Relaxed point defects in Cu3Ga3Te4Se2 (C2)

Each is one defect in a periodic cell, named by the atoms that it adds and removes. Nearby atoms may have rearranged, and its site needn't be the most stable one. Unless it was free, the lattice is the bulk crystal's, which may come from another functional.

Pd in place of one Cu atom (Cu23Ga24PdSe16Te32, charge +1, atomic moments summing to 1.5 μB), relaxed in HSE06:
96
Lattice="0 -11.7493 0 1.902 -5.8747 -11.565 17.691 2.9373 0.0205" pbc="T T T"
Cu 12.279 -11.672 -11.205
Cu 12.287 -5.793 -11.207
Te 4.692 -13.247 -11.067
Te 4.688 -7.385 -11.07
Ga 15.072 -14.741 -10.765
Ga 15.062 -8.861 -10.769
Te 7.595 -16.178 -10.666
Te 7.638 -10.243 -10.588
Ga 18.015 -11.797 -10.332
Ga 18.022 -5.94 -10.326
Te 10.519 -13.23 -10.171
Te 10.522 -7.344 -10.186
Cu 2.929 -11.788 -9.903
Cu 2.898 -5.958 -9.943
Se 13.426 -10.27 -9.613
Se 13.436 -4.4 -9.609
Pd 6.021 -14.627 -9.29
Cu 5.982 -8.756 -9.335
Te 16.3 -13.242 -9.03
Te 16.297 -7.375 -9.03
Ga 8.825 -11.781 -8.837
Ga 8.785 -5.956 -8.838
Se 19.11 -10.352 -8.665
Se 19.103 -4.489 -8.659
Ga 11.787 -8.867 -8.474
Ga 11.782 -3.012 -8.475
Te 4.241 -10.301 -8.288
Te 4.205 -4.495 -8.327
Cu 14.549 -11.687 -8.004
Cu 14.561 -5.807 -8
Se 7.113 -7.346 -7.734
Se 7.147 -13.097 -7.638
Cu 17.613 -8.853 -7.415
Cu 17.616 -2.972 -7.414
Te 10.012 -4.401 -7.156
Te 10.05 -10.258 -7.138
Ga 2.516 -14.71 -7.02
Ga 2.501 -8.857 -7.008
Te 12.919 -13.193 -6.722
Te 12.929 -7.307 -6.721
Ga 5.512 -5.933 -6.559
Ga 5.471 -11.733 -6.506
Te 15.84 -10.3 -6.275
Te 15.853 -4.422 -6.273
Cu 8.274 -8.718 -6.123
Cu 8.273 -2.842 -6.114
Se 18.637 -7.351 -5.768
Se 0.966 -4.407 -5.794
Cu 11.335 -11.66 -5.414
Cu 11.326 -5.785 -5.429
Te 3.751 -13.244 -5.272
Te 3.739 -7.349 -5.287
Ga 14.106 -8.858 -4.978
Ga 14.114 -2.984 -4.984
Te 6.677 -10.21 -4.783
Te 6.675 -4.379 -4.827
Ga 17.078 -0.044 -4.553
Ga 17.071 -5.925 -4.546
Te 9.577 -7.348 -4.393
Te 9.576 -1.466 -4.386
Cu 1.969 -11.795 -4.144
Cu 1.968 -5.909 -4.138
Se 12.469 -10.267 -3.81
Se 12.477 -4.396 -3.831
Cu 5.026 -2.901 -3.556
Cu 5.022 -8.724 -3.537
Te 15.359 -1.492 -3.254
Te 15.349 -7.368 -3.247
Ga 7.821 -11.824 -3.069
Ga 7.84 -5.942 -3.071
Se 0.477 -7.417 -2.898
Se 0.475 -1.55 -2.897
Ga 10.808 -8.876 -2.677
Ga 10.824 -3.01 -2.691
Te 3.28 -10.302 -2.542
Te 3.287 -4.457 -2.501
Cu 13.599 -5.811 -2.224
Cu 13.612 0.065 -2.221
Se 6.156 -1.485 -1.959
Se 6.165 -7.328 -1.937
Cu 16.665 -8.857 -1.643
Cu 16.664 -2.979 -1.644
Te 9.073 -4.411 -1.366
Te 9.047 -10.297 -1.348
Ga 1.539 -8.884 -1.242
Ga 1.549 -2.998 -1.234
Te 11.976 -7.32 -0.935
Te 11.975 -1.441 -0.946
Ga 4.576 -5.905 -0.765
Ga 4.494 -0.097 -0.845
Te 14.895 -4.426 -0.498
Te 14.907 1.44 -0.491
Cu 7.301 -8.722 -0.329
Cu 7.321 -2.849 -0.348
Se 17.679 -7.357 0.017
Se 0.006 -4.436 0.001

Pd in place of one Cu atom (Cu23Ga24PdSe16Te32, atomic moments summing to 0.8 μB), loosely relaxed in HSE06:
96
Lattice="0 -11.7493 0 1.902 -5.8747 -11.565 17.691 2.9373 0.0205" pbc="T T T"
Cu 12.275 -11.673 -11.202
Cu 12.286 -5.798 -11.21
Te 4.585 -13.201 -11.054
Te 4.703 -7.377 -11.07
Ga 15.052 -14.725 -10.769
Ga 15.063 -8.864 -10.763
Te 7.629 -10.265 -10.595
Te 7.65 -4.466 -10.605
Ga 18.024 -11.797 -10.331
Ga 18.012 -5.913 -10.33
Te 10.513 -13.221 -10.165
Te 10.548 -7.376 -10.178
Cu 2.878 -11.726 -9.888
Cu 2.906 -5.948 -9.938
Se 13.444 -10.291 -9.607
Se 13.429 -4.398 -9.611
Pd 5.987 -14.614 -9.366
Cu 5.991 -8.756 -9.336
Te 16.308 -13.248 -9.039
Te 16.3 -7.37 -9.038
Ga 8.792 -11.806 -8.823
Ga 8.812 -5.989 -8.844
Se 19.103 -10.348 -8.663
Se 19.106 -4.482 -8.657
Ga 11.798 -8.895 -8.472
Ga 11.768 -3.015 -8.475
Te 4.222 -4.448 -8.361
Te 4.247 -10.293 -8.279
Cu 14.57 -11.696 -7.993
Cu 14.553 -5.812 -8.005
Se 7.116 -7.348 -7.726
Se 7.155 -13.161 -7.643
Cu 17.615 -8.843 -7.415
Cu 17.617 -2.97 -7.409
Te 10.023 -4.423 -7.154
Te 10.043 -10.27 -7.14
Ga 2.524 -14.713 -7.025
Ga 2.511 -8.856 -7.006
Te 12.92 -13.194 -6.732
Te 12.924 -7.317 -6.725
Ga 5.501 -5.909 -6.592
Ga 5.502 -11.766 -6.543
Te 15.846 -10.293 -6.269
Te 15.84 -4.421 -6.277
Cu 8.272 -8.721 -6.115
Cu 8.297 -2.852 -6.094
Se 0.951 -10.287 -5.783
Se 0.967 -4.403 -5.791
Cu 11.339 -11.661 -5.419
Cu 11.33 -5.79 -5.421
Te 3.757 -13.235 -5.286
Te 3.755 -7.345 -5.298
Ga 14.107 -8.857 -4.984
Ga 14.105 -2.983 -4.987
Te 6.672 -10.231 -4.797
Te 6.674 -4.387 -4.838
Ga 17.073 -5.92 -4.555
Ga 17.084 -0.043 -4.55
Te 9.567 -7.338 -4.385
Te 9.589 -1.464 -4.376
Cu 1.99 -11.78 -4.13
Cu 1.979 -5.905 -4.135
Se 12.482 -10.271 -3.817
Se 12.483 -4.402 -3.822
Cu 5.027 -2.897 -3.569
Cu 5.023 -8.732 -3.54
Te 15.353 -7.37 -3.263
Te 15.354 -1.493 -3.265
Ga 7.823 -11.825 -3.065
Ga 7.805 -5.953 -3.064
Se 18.164 -4.477 -2.898
Se 0.478 -1.537 -2.905
Ga 10.813 -8.887 -2.692
Ga 10.825 -3.016 -2.685
Te 3.293 -10.294 -2.502
Te 3.285 -4.435 -2.497
Cu 13.612 -5.816 -2.217
Cu 13.613 0.062 -2.217
Se 6.16 -1.491 -1.962
Se 6.14 -7.336 -1.913
Cu 16.665 -8.853 -1.645
Cu 16.666 -2.978 -1.649
Te 9.066 -10.29 -1.356
Te 9.07 -4.424 -1.37
Ga 1.541 -8.858 -1.234
Ga 1.551 -2.979 -1.229
Te 11.965 -7.316 -0.951
Te 11.98 -1.451 -0.944
Ga 4.543 -0.075 -0.797
Ga 4.509 -5.93 -0.744
Te 14.897 -4.42 -0.491
Te 14.887 1.464 -0.49
Cu 7.304 -8.731 -0.323
Cu 7.317 -2.857 -0.345
Se 17.678 -7.356 0.015
Se 17.666 -1.459 0.01

Pd in place of one Cu atom (Cu23Ga24PdSe16Te32, charge -1), loosely relaxed in HSE06:
96
Lattice="0 -11.7493 0 1.902 -5.8747 -11.565 17.691 2.9373 0.0205" pbc="T T T"
Se 1.909 -16.15 -11.563
Cu 12.262 -11.668 -11.192
Cu 12.269 -5.791 -11.198
Te 4.696 -7.354 -11.056
Te 4.663 -13.206 -11.048
Ga 15.047 -14.72 -10.765
Ga 15.062 -8.865 -10.759
Te 7.636 -16.129 -10.621
Te 7.61 -10.266 -10.6
Ga 18.044 -11.791 -10.32
Ga 18.022 -5.913 -10.321
Te 10.496 -13.21 -10.156
Te 10.524 -7.357 -10.165
Cu 2.909 -11.756 -9.908
Cu 2.913 -5.92 -9.904
Se 13.434 -10.279 -9.602
Se 13.417 -4.386 -9.608
Pd 5.994 -14.615 -9.336
Cu 5.986 -8.748 -9.328
Te 16.303 -13.237 -9.038
Te 16.294 -7.367 -9.033
Ga 8.743 -5.942 -8.879
Ga 8.739 -11.817 -8.811
Se 1.431 -13.292 -8.673
Se 19.104 -4.487 -8.645
Ga 11.77 -8.887 -8.474
Ga 11.737 -3.011 -8.478
Te 4.241 -10.299 -8.281
Te 4.221 -4.442 -8.307
Cu 14.556 -11.694 -7.991
Cu 14.543 -5.808 -8.006
Se 7.132 -13.191 -7.658
Se 7.094 -7.329 -7.714
Cu 17.618 -8.853 -7.421
Cu 17.612 -2.969 -7.41
Te 10.003 -4.419 -7.159
Te 10.028 -10.269 -7.142
Ga 2.53 -14.758 -7.009
Ga 2.516 -8.858 -6.993
Te 12.906 -13.197 -6.729
Te 12.916 -7.315 -6.722
Ga 5.51 -11.784 -6.553
Ga 5.432 -5.917 -6.579
Te 15.842 -10.297 -6.268
Te 15.829 -4.419 -6.278
Cu 8.261 -8.711 -6.116
Cu 8.279 -2.851 -6.087
Se 18.631 -7.352 -5.763
Se 18.62 -1.465 -5.75
Cu 11.329 -11.653 -5.419
Cu 11.318 -5.779 -5.424
Te 3.742 -13.22 -5.292
Te 3.737 -7.378 -5.247
Ga 14.112 -8.849 -4.986
Ga 14.097 -2.978 -4.985
Te 6.666 -10.229 -4.792
Te 6.657 -4.393 -4.837
Ga 17.075 -5.91 -4.554
Ga 17.071 -0.04 -4.529
Te 9.566 -7.337 -4.383
Te 9.584 -1.466 -4.377
Cu 1.98 -11.776 -4.123
Cu 1.967 -5.9 -4.13
Se 12.486 -10.263 -3.825
Se 12.472 -4.392 -3.82
Cu 5.04 -2.863 -3.582
Cu 5.026 -8.754 -3.504
Te 15.348 -7.357 -3.256
Te 15.331 -1.485 -3.249
Ga 7.816 -11.819 -3.062
Ga 7.795 -5.942 -3.067
Se 18.149 -4.474 -2.891
Se 18.153 1.41 -2.868
Ga 10.808 -8.889 -2.699
Ga 10.808 -3.008 -2.679
Te 3.281 -10.312 -2.481
Te 3.288 -4.401 -2.53
Cu 13.599 -5.81 -2.211
Cu 13.593 0.071 -2.202
Se 6.163 -1.481 -1.956
Se 6.141 -7.315 -1.918
Cu 16.662 -8.83 -1.625
Cu 16.662 -2.968 -1.641
Te 9.071 -10.28 -1.36
Te 9.062 -4.415 -1.363
Ga 1.571 -8.814 -1.21
Ga 1.566 -2.967 -1.222
Te 11.954 -7.315 -0.945
Te 11.967 -1.449 -0.927
Ga 4.475 -5.914 -0.772
Ga 4.564 -0.049 -0.761
Te 14.897 -4.425 -0.485
Te 14.886 1.464 -0.483
Cu 7.317 -8.71 -0.341
Cu 7.306 -2.854 -0.331
Se 17.677 -1.457 0.014
